Relaxed crystal structures

Ca2MnO4 (I4/mmm), relaxed in r2SCAN+U:
{"group": "I4/mmm", "cell": {"a": 3.692, "c": 11.815}, "sites": [["Ca", "4e", 0, 0, 0.3547], ["Mn", "2a", 0, 0, 0], ["O", "4c", 0, 0.5, 0], ["O", "4e", 0, 0, 0.1628]]}

MnAsO4 (P-1), relaxed in r2SCAN+U:
{"group": "P-1", "cell": {"a": 5.299, "b": 5.116, "c": 6.235, "alpha": 70.24, "beta": 86.12, "gamma": 72.96}, "sites": [["Mn", "2i", 0.2766, 0.1938, 0.3233], ["As", "2i", 0.3197, 0.3725, 0.7798], ["O", "2i", 0.913, 0.3329, 0.3786], ["O", "2i", 0.3978, 0.5549, 0.2119], ["O", "2i", 0.2091, 0.1986, 0.0322], ["O", "2i", 0.3791, 0.1171, 0.6393]]}

MnAsO4 (C2/c), relaxed in r2SCAN+U:
{"group": "I2/a", "cell": {"a": 6.865, "b": 6.933, "c": 5.682, "beta": 97.18}, "sites": [["Mn", "4a", 0, 0, 0], ["As", "4e", 0.25, 0.398, 0], ["O", "8f", 0.0399, 0.2708, -0.0106], ["O", "8f", 0.2693, 0.5231, 0.2607]]}

MnAsO4 (P-1), relaxed in r2SCAN+U:
{"group": "P-1", "cell": {"a": 6.111, "b": 5.127, "c": 6.181, "alpha": 79.49, "beta": 89.37, "gamma": 61.06}, "sites": [["Mn", "2i", 0.3445, 0.2555, 0.2877], ["As", "2i", 0.2518, 0.4933, 0.7573], ["O", "2i", 0.0376, 0.282, 0.3728], ["O", "2i", 0.6294, 0.2847, 0.2001], ["O", "2i", 0.249, 0.275, 0.995], ["O", "2i", 0.4343, 0.2452, 0.5937]]}

MnAs2O7 (C2), relaxed in r2SCAN+U:
{"group": "C2", "cell": {"a": 6.632, "b": 7.805, "c": 4.631, "beta": 104.2}, "sites": [["Mn", "2a", 0, 0.3475, 0], ["As", "4c", 0.2085, -0.0112, 0.403], ["O", "2b", 0, 0.8882, 0.5], ["O", "4c", 0.3924, 0.0207, 0.7236], ["O", "4c", 0.1323, 0.1855, 0.2851], ["O", "4c", 0.2538, 0.8547, 0.1426]]}

MnAs2O7 (C2), relaxed in r2SCAN:
{"group": "C2", "cell": {"a": 6.632, "b": 7.797, "c": 4.625, "beta": 104.2}, "sites": [["Mn", "2a", 0, 0.3475, 0], ["As", "4c", 0.2086, -0.0113, 0.4029], ["O", "2b", 0, 0.888, 0.5], ["O", "4c", 0.3925, 0.0203, 0.7238], ["O", "4c", 0.1316, 0.1855, 0.2838], ["O", "4c", 0.2544, 0.8545, 0.1425]]}
